Relaxed structures from a DFT study of interstitial Cu at the 1/2⟨110⟩ edge dislocation in Cu (Fm-3m)

They can include metastable forms and reference structures, such as a clean host or a free molecule. Learned potentials proposed many of the starting structures, and made any amorphous part.

The defect in the dipole's cell (Cu745), relaxed in PBEsol with the first 506 atoms held:
745
Lattice="39.2928 0 0 0.0652 24.6673 2.1821 0 0 8.7284" pbc="T T T"
Cu 5.089 1.185 0.643
Cu 7.713 1.241 0.63
Cu 12.999 1.242 0.629
Cu 15.63 1.194 0.639
Cu 10.354 1.254 0.627
Cu 18.799 7.198 0.646
Cu 36.534 0.855 0.705
Cu 39.145 0.963 0.687
Cu 2.47 1.083 0.664
Cu 18.251 1.096 0.66
Cu 4.413 7.314 0.707
Cu 16.393 7.328 0.745
Cu 6.801 7.376 0.841
Cu 14.007 7.36 0.882
Cu 9.194 7.347 0.952
Cu 11.606 7.337 0.968
Cu 11.69 3.262 1.247
Cu 1.09 3.043 1.344
Cu 19.637 3.057 1.338
Cu 3.714 3.163 1.313
Cu 6.355 3.248 1.277
Cu 14.358 3.248 1.267
Cu 17.007 3.177 1.303
Cu 9.016 3.266 1.251
Cu 25.071 9.005 1.345
Cu 27.552 8.967 1.328
Cu 30.038 8.955 1.322
Cu 32.524 8.962 1.328
Cu 35.009 8.998 1.342
Cu 32.599 2.797 1.386
Cu 35.184 2.846 1.381
Cu 37.776 2.931 1.367
Cu 22.6 9.085 1.366
Cu 37.483 9.075 1.36
Cu 0.648 9.191 1.385
Cu 20.147 9.207 1.397
Cu 3.089 9.328 1.43
Cu 17.708 9.346 1.448
Cu 37.361 15.303 1.44
Cu 5.526 9.432 1.498
Cu 15.269 9.433 1.52
Cu 0.508 15.44 1.487
Cu 2.964 15.559 1.514
Cu 5.437 15.64 1.531
Cu 15.375 15.643 1.532
Cu 7.921 15.679 1.546
Cu 12.893 15.679 1.548
Cu 10.399 9.442 1.607
Cu 12.832 9.444 1.587
Cu 7.966 9.455 1.571
Cu 10.407 15.689 1.554
Cu 10.356 5.27 1.825
Cu 13.034 5.269 1.841
Cu 4.961 5.233 1.935
Cu 15.742 5.24 1.909
Cu 7.671 5.276 1.856
Cu 21.044 5.02 2.031
Cu 38.989 5.01 2.039
Cu 2.3 5.124 2.001
Cu 18.425 5.138 1.986
Cu 28.745 4.833 2.072
Cu 31.298 4.831 2.073
Cu 23.625 4.925 2.056
Cu 26.189 4.862 2.068
Cu 33.853 4.858 2.071
Cu 36.414 4.918 2.061
Cu 33.744 11.046 2.075
Cu 36.209 11.102 2.103
Cu 38.665 11.208 2.132
Cu 1.818 11.341 2.164
Cu 18.982 11.357 2.171
Cu 4.266 11.46 2.203
Cu 6.72 11.522 2.248
Cu 16.533 11.468 2.212
Cu 38.456 17.451 2.243
Cu 37.963 23.549 2.213
Cu 1.288 23.669 2.191
Cu 3.9 23.779 2.171
Cu 16.947 23.789 2.17
Cu 6.506 23.856 2.16
Cu 9.114 23.892 2.158
Cu 11.727 23.894 2.159
Cu 14.338 23.862 2.16
Cu 9.175 11.532 2.286
Cu 11.625 11.528 2.291
Cu 14.078 11.518 2.26
Cu 1.626 17.575 2.27
Cu 4.123 17.67 2.273
Cu 6.636 17.729 2.274
Cu 14.188 17.732 2.275
Cu 9.154 17.755 2.276
Cu 11.671 17.755 2.277
Cu 3.779 1.138 2.835
Cu 6.399 1.22 2.817
Cu 14.316 1.224 2.814
Cu 16.941 1.15 2.831
Cu 9.031 1.251 2.81
Cu 11.678 1.251 2.809
Cu 24.998 6.94 2.784
Cu 27.512 6.899 2.781
Cu 30.03 6.886 2.78
Cu 32.547 6.896 2.782
Cu 35.064 6.934 2.784
Cu 22.495 7.017 2.787
Cu 37.572 7.008 2.784
Cu 0.765 7.115 2.794
Cu 20.02 7.13 2.805
Cu 3.209 7.248 2.841
Cu 34.956 13.138 2.828
Cu 35.231 0.814 2.894
Cu 37.838 0.906 2.879
Cu 1.16 1.023 2.858
Cu 17.591 7.269 2.869
Cu 37.408 13.226 2.871
Cu 0.561 13.357 2.907
Cu 3.01 13.484 2.937
Cu 17.794 13.494 2.938
Cu 5.608 7.36 2.953
Cu 15.2 7.36 2.996
Cu 5.47 13.57 2.965
Cu 7.936 13.607 2.993
Cu 10.403 13.612 3.007
Cu 12.869 13.604 2.997
Cu 15.334 13.572 2.97
Cu 0.148 19.567 3.039
Cu 2.738 19.674 3.008
Cu 5.306 19.753 2.991
Cu 7.864 19.8 2.985
Cu 10.417 19.815 2.985
Cu 12.971 19.803 2.987
Cu 15.529 19.76 2.993
Cu 12.81 7.347 3.118
Cu 7.995 7.365 3.088
Cu 36.807 19.45 3.092
Cu 10.399 7.336 3.155
Cu 7.683 3.263 3.444
Cu 10.353 3.264 3.428
Cu 13.026 3.259 3.437
Cu 39.077 2.984 3.539
Cu 2.4 3.104 3.512
Cu 18.324 3.12 3.504
Cu 5.032 3.214 3.477
Cu 15.685 3.222 3.467
Cu 23.833 9.04 3.537
Cu 26.311 8.982 3.518
Cu 28.795 8.958 3.506
Cu 31.281 8.956 3.506
Cu 33.767 8.975 3.517
Cu 36.248 9.031 3.533
Cu 33.891 2.817 3.567
Cu 36.479 2.884 3.558
Cu 21.371 9.142 3.562
Cu 38.715 9.129 3.553
Cu 1.87 9.259 3.587
Cu 18.926 9.278 3.602
Cu 4.307 9.389 3.643
Cu 36.143 15.245 3.589
Cu 38.58 15.371 3.648
Cu 14.05 9.445 3.74
Cu 16.489 9.4 3.664
Cu 6.747 9.452 3.719
Cu 1.733 15.503 3.684
Cu 4.199 15.605 3.705
Cu 16.613 15.611 3.704
Cu 6.678 15.664 3.721
Cu 9.164 15.687 3.733
Cu 11.65 15.686 3.735
Cu 14.135 15.665 3.723
Cu 38.032 21.527 3.731
Cu 1.356 21.648 3.703
Cu 3.956 21.751 3.683
Cu 6.545 21.821 3.673
Cu 14.296 21.827 3.674
Cu 9.128 21.856 3.671
Cu 11.711 21.858 3.672
Cu 9.183 9.448 3.778
Cu 11.615 9.441 3.786
Cu 9.018 5.274 4.016
Cu 11.693 5.269 4.009
Cu 17.093 5.196 4.133
Cu 6.315 5.265 4.074
Cu 14.385 5.262 4.051
Cu 24.909 4.889 4.246
Cu 35.132 4.884 4.25
Cu 22.338 4.968 4.228
Cu 37.699 4.961 4.234
Cu 0.993 5.065 4.204
Cu 19.741 5.077 4.194
Cu 3.622 5.183 4.154
Cu 32.511 11.035 4.245
Cu 27.468 4.844 4.253
Cu 30.021 4.828 4.255
Cu 32.575 4.841 4.255
Cu 34.978 11.068 4.271
Cu 37.438 11.149 4.3
Cu 0.595 11.273 4.329
Cu 20.205 11.288 4.336
Cu 5.203 23.822 4.347
Cu 15.642 23.831 4.346
Cu 7.809 23.879 4.34
Cu 10.42 23.897 4.341
Cu 13.033 23.882 4.341
Cu 3.041 11.406 4.365
Cu 17.758 11.419 4.373
Cu 5.492 11.499 4.407
Cu 15.305 11.501 4.418
Cu 37.243 17.382 4.391
Cu 0.389 17.517 4.444
Cu 36.653 23.495 4.406
Cu 39.272 23.609 4.384
Cu 2.595 23.727 4.363
Cu 7.948 11.531 4.452
Cu 10.4 11.53 4.475
Cu 12.851 11.526 4.461
Cu 2.872 17.626 4.455
Cu 5.379 17.704 4.455
Cu 7.895 17.745 4.457
Cu 12.93 17.747 4.459
Cu 15.445 17.709 4.456
Cu 10.413 17.758 4.459
Cu 2.47 1.083 5.029
Cu 18.251 1.096 5.024
Cu 5.089 1.185 5.007
Cu 7.713 1.241 4.994
Cu 12.999 1.242 4.993
Cu 15.63 1.194 5.003
Cu 10.354 1.254 4.991
Cu 26.254 6.915 4.964
Cu 28.771 6.889 4.962
Cu 31.288 6.888 4.963
Cu 33.806 6.911 4.966
Cu 23.744 6.974 4.967
Cu 36.32 6.966 4.966
Cu 21.253 7.069 4.975
Cu 38.819 7.058 4.969
Cu 1.993 7.179 4.992
Cu 18.799 7.198 5.011
Cu 36.183 13.174 5.033
Cu 36.534 0.855 5.07
Cu 39.145 0.963 5.051
Cu 4.413 7.314 5.071
Cu 16.393 7.328 5.109
Cu 38.631 13.289 5.072
Cu 1.784 13.423 5.105
Cu 4.239 13.533 5.133
Cu 16.565 13.54 5.136
Cu 6.801 7.376 5.206
Cu 14.007 7.36 5.246
Cu 6.703 13.594 5.162
Cu 9.17 13.612 5.185
Cu 11.636 13.61 5.187
Cu 14.101 13.593 5.167
Cu 38.132 19.508 5.243
Cu 1.447 19.623 5.204
Cu 4.023 19.717 5.18
Cu 6.586 19.781 5.169
Cu 9.141 19.811 5.166
Cu 11.694 19.812 5.167
Cu 14.249 19.785 5.171
Cu 9.194 7.347 5.316
Cu 11.606 7.337 5.332
Cu 6.355 3.248 5.641
Cu 14.358 3.248 5.632
Cu 9.016 3.266 5.615
Cu 11.69 3.262 5.612
Cu 35.184 2.846 5.746
Cu 37.776 2.931 5.731
Cu 1.09 3.043 5.708
Cu 19.637 3.057 5.702
Cu 3.714 3.163 5.677
Cu 17.007 3.177 5.668
Cu 25.071 9.005 5.709
Cu 27.552 8.967 5.693
Cu 30.038 8.955 5.686
Cu 32.524 8.962 5.692
Cu 35.009 8.998 5.707
Cu 22.6 9.085 5.73
Cu 37.483 9.075 5.724
Cu 32.599 2.797 5.75
Cu 0.648 9.191 5.75
Cu 20.147 9.207 5.761
Cu 3.089 9.328 5.794
Cu 17.708 9.346 5.812
Cu 37.361 15.303 5.804
Cu 5.526 9.432 5.862
Cu 15.269 9.433 5.884
Cu 7.966 9.455 5.936
Cu 0.508 15.44 5.851
Cu 2.964 15.559 5.878
Cu 5.437 15.64 5.896
Cu 15.375 15.643 5.896
Cu 7.921 15.679 5.91
Cu 10.407 15.689 5.918
Cu 12.893 15.679 5.912
Cu 36.717 21.469 5.93
Cu 39.343 21.589 5.898
Cu 2.658 21.703 5.874
Cu 5.251 21.791 5.859
Cu 7.837 21.843 5.854
Cu 13.003 21.847 5.855
Cu 15.589 21.798 5.86
Cu 10.42 21.861 5.854
Cu 10.399 9.442 5.971
Cu 12.832 9.444 5.951
Cu 7.671 5.276 6.22
Cu 10.356 5.27 6.189
Cu 13.034 5.268 6.205
Cu 18.425 5.138 6.35
Cu 4.961 5.233 6.299
Cu 15.742 5.24 6.273
Cu 28.745 4.833 6.436
Cu 31.298 4.831 6.437
Cu 23.625 4.925 6.421
Cu 26.189 4.862 6.432
Cu 33.853 4.858 6.435
Cu 36.414 4.918 6.425
Cu 21.044 5.02 6.395
Cu 38.989 5.01 6.403
Cu 2.3 5.124 6.365
Cu 33.744 11.046 6.439
Cu 36.209 11.102 6.468
Cu 38.665 11.208 6.496
Cu 1.818 11.341 6.528
Cu 18.982 11.357 6.535
Cu 3.9 23.779 6.536
Cu 16.947 23.789 6.534
Cu 6.506 23.856 6.524
Cu 9.114 23.892 6.523
Cu 11.727 23.894 6.523
Cu 14.338 23.862 6.525
Cu 4.266 11.46 6.567
Cu 6.72 11.522 6.612
Cu 9.175 11.532 6.65
Cu 14.078 11.518 6.624
Cu 16.533 11.468 6.577
Cu 38.456 17.451 6.607
Cu 1.626 17.575 6.634
Cu 4.123 17.67 6.637
Cu 6.636 17.729 6.638
Cu 14.188 17.732 6.639
Cu 9.154 17.755 6.641
Cu 11.671 17.755 6.642
Cu 37.963 23.549 6.577
Cu 1.288 23.669 6.555
Cu 11.625 11.528 6.655
Cu 24.998 6.94 7.148
Cu 27.512 6.899 7.145
Cu 30.03 6.886 7.144
Cu 32.547 6.896 7.146
Cu 35.064 6.934 7.148
Cu 37.572 7.008 7.148
Cu 37.838 0.906 7.243
Cu 1.16 1.023 7.222
Cu 3.779 1.138 7.199
Cu 6.399 1.22 7.181
Cu 14.316 1.224 7.178
Cu 16.941 1.15 7.195
Cu 9.031 1.251 7.173
Cu 11.678 1.251 7.173
Cu 22.495 7.017 7.151
Cu 0.765 7.115 7.157
Cu 20.02 7.13 7.168
Cu 3.209 7.248 7.204
Cu 17.591 7.269 7.233
Cu 34.956 13.138 7.192
Cu 37.408 13.226 7.235
Cu 35.231 0.814 7.258
Cu 5.608 7.36 7.316
Cu 0.561 13.357 7.271
Cu 3.01 13.484 7.302
Cu 17.794 13.494 7.303
Cu 5.47 13.57 7.33
Cu 15.334 13.572 7.334
Cu 7.864 19.8 7.349
Cu 10.417 19.815 7.349
Cu 15.2 7.36 7.36
Cu 7.936 13.607 7.357
Cu 10.403 13.612 7.371
Cu 12.869 13.604 7.362
Cu 0.148 19.567 7.403
Cu 2.738 19.674 7.372
Cu 5.306 19.753 7.355
Cu 12.971 19.803 7.351
Cu 15.529 19.76 7.357
Cu 10.399 7.336 7.519
Cu 12.809 7.347 7.482
Cu 7.995 7.365 7.452
Cu 36.807 19.45 7.456
Cu 5.032 3.214 7.841
Cu 15.685 3.222 7.83
Cu 7.683 3.263 7.808
Cu 10.353 3.264 7.792
Cu 13.026 3.259 7.801
Cu 33.891 2.817 7.931
Cu 36.479 2.884 7.921
Cu 39.077 2.984 7.902
Cu 2.4 3.104 7.875
Cu 18.324 3.12 7.868
Cu 23.833 9.04 7.901
Cu 26.311 8.982 7.882
Cu 28.795 8.958 7.869
Cu 31.281 8.956 7.869
Cu 33.767 8.975 7.881
Cu 36.248 9.031 7.896
Cu 21.371 9.142 7.926
Cu 38.715 9.129 7.917
Cu 1.87 9.259 7.951
Cu 18.926 9.278 7.965
Cu 4.307 9.389 8.007
Cu 16.489 9.4 8.028
Cu 36.143 15.245 7.954
Cu 38.58 15.371 8.013
Cu 1.733 15.503 8.049
Cu 3.956 21.751 8.048
Cu 6.545 21.821 8.037
Cu 14.296 21.827 8.038
Cu 9.128 21.856 8.036
Cu 11.711 21.858 8.036
Cu 9.183 9.448 8.142
Cu 14.05 9.445 8.104
Cu 6.747 9.452 8.083
Cu 4.199 15.605 8.07
Cu 16.613 15.611 8.069
Cu 6.678 15.664 8.086
Cu 9.164 15.687 8.098
Cu 11.65 15.686 8.099
Cu 14.135 15.665 8.088
Cu 38.032 21.527 8.095
Cu 1.356 21.648 8.067
Cu 11.615 9.441 8.15
Cu 6.315 5.265 8.438
Cu 9.018 5.274 8.38
Cu 11.693 5.269 8.373
Cu 14.385 5.262 8.414
Cu 3.622 5.183 8.518
Cu 17.093 5.196 8.497
Cu 27.468 4.844 8.616
Cu 30.021 4.828 8.618
Cu 32.575 4.841 8.619
Cu 24.909 4.889 8.609
Cu 35.132 4.884 8.613
Cu 22.338 4.968 8.592
Cu 37.699 4.961 8.597
Cu 0.993 5.065 8.568
Cu 19.741 5.077 8.558
Cu 32.511 11.035 8.608
Cu 34.978 11.068 8.635
Cu 37.438 11.149 8.663
Cu 0.595 11.273 8.693
Cu 20.205 11.288 8.699
Cu 3.041 11.406 8.729
Cu 17.758 11.419 8.737
Cu 39.272 23.609 8.749
Cu 2.595 23.727 8.727
Cu 5.203 23.822 8.711
Cu 15.642 23.831 8.711
Cu 7.809 23.879 8.705
Cu 10.42 23.897 8.706
Cu 13.033 23.882 8.706
Cu 5.492 11.499 8.771
Cu 7.948 11.531 8.816
Cu 10.4 11.53 8.839
Cu 12.851 11.526 8.825
Cu 15.305 11.501 8.782
Cu 37.243 17.382 8.756
Cu 0.389 17.517 8.809
Cu 2.872 17.626 8.82
Cu 5.379 17.704 8.82
Cu 7.895 17.745 8.822
Cu 12.93 17.747 8.823
Cu 15.445 17.709 8.821
Cu 10.413 17.758 8.824
Cu 36.653 23.495 8.771
Cu 26.254 6.915 9.328
Cu 28.771 6.889 9.326
Cu 31.288 6.888 9.327
Cu 33.806 6.911 9.329
Cu 23.744 6.974 9.331
Cu 36.32 6.966 9.33
Cu 21.253 7.069 9.338
Cu 38.819 7.058 9.332
Cu 1.993 7.179 9.356
Cu 36.183 13.174 9.398
Cu 38.631 13.289 9.437
Cu 1.784 13.423 9.47
Cu 4.239 13.533 9.498
Cu 16.565 13.54 9.501
Cu 6.703 13.594 9.527
Cu 9.17 13.612 9.549
Cu 14.101 13.593 9.532
Cu 4.023 19.717 9.545
Cu 6.586 19.781 9.534
Cu 9.141 19.811 9.531
Cu 11.694 19.812 9.532
Cu 14.249 19.785 9.536
Cu 11.636 13.61 9.552
Cu 38.132 19.508 9.608
Cu 1.447 19.623 9.568
Cu 2.658 21.703 10.239
Cu 5.251 21.791 10.224
Cu 7.837 21.843 10.218
Cu 13.003 21.847 10.22
Cu 15.589 21.798 10.224
Cu 10.42 21.861 10.219
Cu 36.717 21.469 10.295
Cu 39.343 21.589 10.263
Cu 28.705 0.748 0.683
Cu 31.313 0.748 0.697
Cu 26.102 0.779 0.677
Cu 33.931 0.79 0.715
Cu 23.495 0.866 0.668
Cu 20.874 0.984 0.666
Cu 27.634 15.196 1.345
Cu 32.495 15.168 1.341
Cu 27.433 2.797 1.372
Cu 30.013 2.783 1.375
Cu 22.255 2.943 1.351
Cu 24.851 2.851 1.363
Cu 25.192 15.216 1.396
Cu 34.928 15.199 1.384
Cu 22.742 15.313 1.429
Cu 20.298 15.444 1.467
Cu 17.843 15.56 1.502
Cu 28.875 17.31 2.024
Cu 31.3 17.253 2.044
Cu 28.811 11.028 2.064
Cu 31.277 11.023 2.06
Cu 23.883 11.113 2.11
Cu 26.346 11.053 2.083
Cu 21.43 11.221 2.138
Cu 26.488 17.246 2.112
Cu 24.033 17.318 2.119
Cu 33.678 17.25 2.086
Cu 36.052 17.316 2.175
Cu 21.608 17.455 2.191
Cu 19.156 17.576 2.228
Cu 27.439 23.396 2.161
Cu 30.078 23.38 2.2
Cu 32.741 23.416 2.244
Cu 24.806 23.452 2.168
Cu 35.355 23.459 2.238
Cu 22.17 23.576 2.172
Cu 19.55 23.695 2.176
Cu 16.681 17.669 2.258
Cu 25.355 19.34 2.514
Cu 22.187 0.923 2.849
Cu 19.562 1.045 2.846
Cu 25.147 13.146 2.842
Cu 27.602 13.113 2.807
Cu 30.052 13.098 2.792
Cu 32.503 13.099 2.801
Cu 24.797 0.818 2.853
Cu 27.399 0.754 2.865
Cu 30.016 0.754 2.875
Cu 32.624 0.766 2.889
Cu 22.695 13.239 2.874
Cu 20.247 13.368 2.905
Cu 23.009 19.456 2.913
Cu 20.54 19.584 2.953
Cu 18.04 19.685 2.979
Cu 34.155 19.372 3.203
Cu 28.822 19.361 3.418
Cu 31.514 19.352 3.371
Cu 23.555 2.893 3.54
Cu 20.95 2.999 3.526
Cu 28.852 15.189 3.513
Cu 31.28 15.172 3.515
Cu 33.711 15.175 3.543
Cu 26.142 2.818 3.55
Cu 28.721 2.784 3.556
Cu 31.306 2.79 3.562
Cu 26.416 15.183 3.56
Cu 23.965 15.256 3.593
Cu 21.526 15.383 3.633
Cu 19.076 15.507 3.668
Cu 24.727 21.412 3.676
Cu 27.445 21.425 3.654
Cu 22.047 21.569 3.678
Cu 19.449 21.677 3.684
Cu 16.872 21.768 3.682
Cu 30.135 21.38 3.771
Cu 32.797 21.389 3.805
Cu 35.419 21.429 3.773
Cu 30.044 11.023 4.242
Cu 32.491 17.248 4.236
Cu 30.095 17.294 4.202
Cu 27.578 11.037 4.253
Cu 25.113 11.076 4.279
Cu 22.655 11.163 4.306
Cu 25.253 17.273 4.267
Cu 27.708 17.251 4.271
Cu 34.861 17.27 4.313
Cu 23.491 23.509 4.342
Cu 22.84 17.397 4.357
Cu 20.392 17.522 4.393
Cu 17.926 17.629 4.426
Cu 26.539 19.353 4.385
Cu 26.118 23.41 4.354
Cu 28.773 23.404 4.374
Cu 31.414 23.397 4.406
Cu 34.047 23.429 4.425
Cu 20.857 23.64 4.358
Cu 18.245 23.749 4.358
Cu 28.698 0.737 5.047
Cu 26.1 0.775 5.038
Cu 23.495 0.866 5.034
Cu 20.874 0.986 5.03
Cu 26.374 13.119 5.008
Cu 28.828 13.101 4.977
Cu 31.277 13.096 4.976
Cu 33.73 13.111 4.996
Cu 23.92 13.189 5.041
Cu 31.327 0.764 5.069
Cu 33.932 0.789 5.077
Cu 21.473 13.307 5.072
Cu 19.023 13.433 5.104
Cu 24.28 19.396 5.088
Cu 21.793 19.53 5.109
Cu 19.297 19.638 5.153
Cu 16.779 19.727 5.168
Cu 35.492 19.401 5.323
Cu 32.833 19.355 5.457
Cu 30.183 19.362 5.563
Cu 24.851 2.85 5.728
Cu 27.432 2.795 5.734
Cu 30.009 2.779 5.739
Cu 22.255 2.943 5.715
Cu 27.638 15.17 5.719
Cu 30.069 15.178 5.689
Cu 32.497 15.168 5.707
Cu 34.929 15.199 5.749
Cu 25.19 15.219 5.754
Cu 22.753 15.328 5.799
Cu 20.304 15.448 5.833
Cu 26.066 21.337 5.845
Cu 23.354 21.519 5.843
Cu 17.845 15.561 5.866
Cu 28.841 21.44 5.925
Cu 20.744 21.624 5.865
Cu 18.161 21.724 5.866
Cu 31.48 21.388 5.979
Cu 34.11 21.399 5.974
Cu 27.778 19.357 6.207
Cu 28.81 11.028 6.428
Cu 31.277 11.023 6.424
Cu 26.345 11.052 6.449
Cu 26.482 17.254 6.415
Cu 28.923 17.253 6.435
Cu 31.304 17.272 6.393
Cu 23.884 11.116 6.475
Cu 21.431 11.224 6.502
Cu 33.68 17.249 6.452
Cu 36.053 17.317 6.538
Cu 24.081 17.352 6.522
Cu 27.425 23.367 6.543
Cu 24.806 23.453 6.518
Cu 22.168 23.581 6.538
Cu 19.55 23.696 6.541
Cu 21.625 17.463 6.552
Cu 19.163 17.577 6.592
Cu 16.684 17.67 6.622
Cu 30.115 23.416 6.584
Cu 32.74 23.413 6.604
Cu 35.354 23.459 6.601
Cu 29.999 0.734 7.232
Cu 24.803 0.812 7.219
Cu 27.401 0.751 7.221
Cu 22.184 0.926 7.215
Cu 19.561 1.045 7.211
Cu 27.6 13.11 7.176
Cu 30.051 13.097 7.155
Cu 32.502 13.099 7.165
Cu 22.697 13.247 7.238
Cu 25.148 13.155 7.207
Cu 23.047 19.475 7.225
Cu 32.63 0.773 7.259
Cu 20.248 13.369 7.269
Cu 25.643 19.352 7.308
Cu 20.556 19.583 7.319
Cu 18.043 19.685 7.341
Cu 34.163 19.372 7.571
Cu 31.528 19.359 7.684
Cu 26.144 2.817 7.914
Cu 28.721 2.783 7.918
Cu 31.3 2.783 7.924
Cu 23.557 2.892 7.903
Cu 20.949 3.001 7.891
Cu 26.413 15.208 7.916
Cu 28.849 15.179 7.887
Cu 31.28 15.169 7.875
Cu 33.711 15.175 7.908
Cu 23.974 15.271 7.962
Cu 21.526 15.383 7.996
Cu 19.074 15.506 8.03
Cu 27.382 21.233 8.043
Cu 24.672 21.468 8.008
Cu 22.049 21.565 8.045
Cu 19.452 21.675 8.049
Cu 16.873 21.767 8.046
Cu 29.05 19.344 8.056
Cu 35.419 21.429 8.136
Cu 30.187 21.421 8.153
Cu 32.804 21.392 8.17
Cu 27.578 11.037 8.619
Cu 30.043 11.024 8.606
Cu 25.114 11.079 8.643
Cu 30.115 17.247 8.601
Cu 27.675 17.31 8.577
Cu 32.494 17.254 8.598
Cu 22.656 11.164 8.669
Cu 25.29 17.304 8.685
Cu 34.863 17.269 8.678
Cu 22.836 17.396 8.702
Cu 28.736 23.35 8.72
Cu 26.126 23.396 8.699
Cu 23.481 23.52 8.719
Cu 20.857 23.639 8.723
Cu 18.245 23.748 8.721
Cu 20.391 17.518 8.755
Cu 17.925 17.628 8.789
Cu 31.433 23.416 8.784
Cu 34.051 23.432 8.79
Cu 28.827 13.104 9.345
Cu 31.276 13.095 9.34
Cu 24.222 19.414 9.279
Cu 26.375 13.13 9.37
Cu 33.73 13.111 9.36
Cu 23.921 13.19 9.404
Cu 21.47 13.3 9.435
Cu 19.021 13.431 9.467
Cu 21.787 19.523 9.479
Cu 19.295 19.636 9.513
Cu 16.78 19.726 9.532
Cu 35.491 19.401 9.691
Cu 32.825 19.359 9.815
Cu 27.433 19.354 9.932
Cu 30.064 15.176 10.063
Cu 30.24 19.349 10.053
Cu 26.039 21.399 10.171
Cu 23.375 21.495 10.231
Cu 20.748 21.622 10.23
Cu 18.161 21.723 10.229
Cu 28.786 21.351 10.265
Cu 34.112 21.401 10.341
Cu 31.488 21.397 10.355
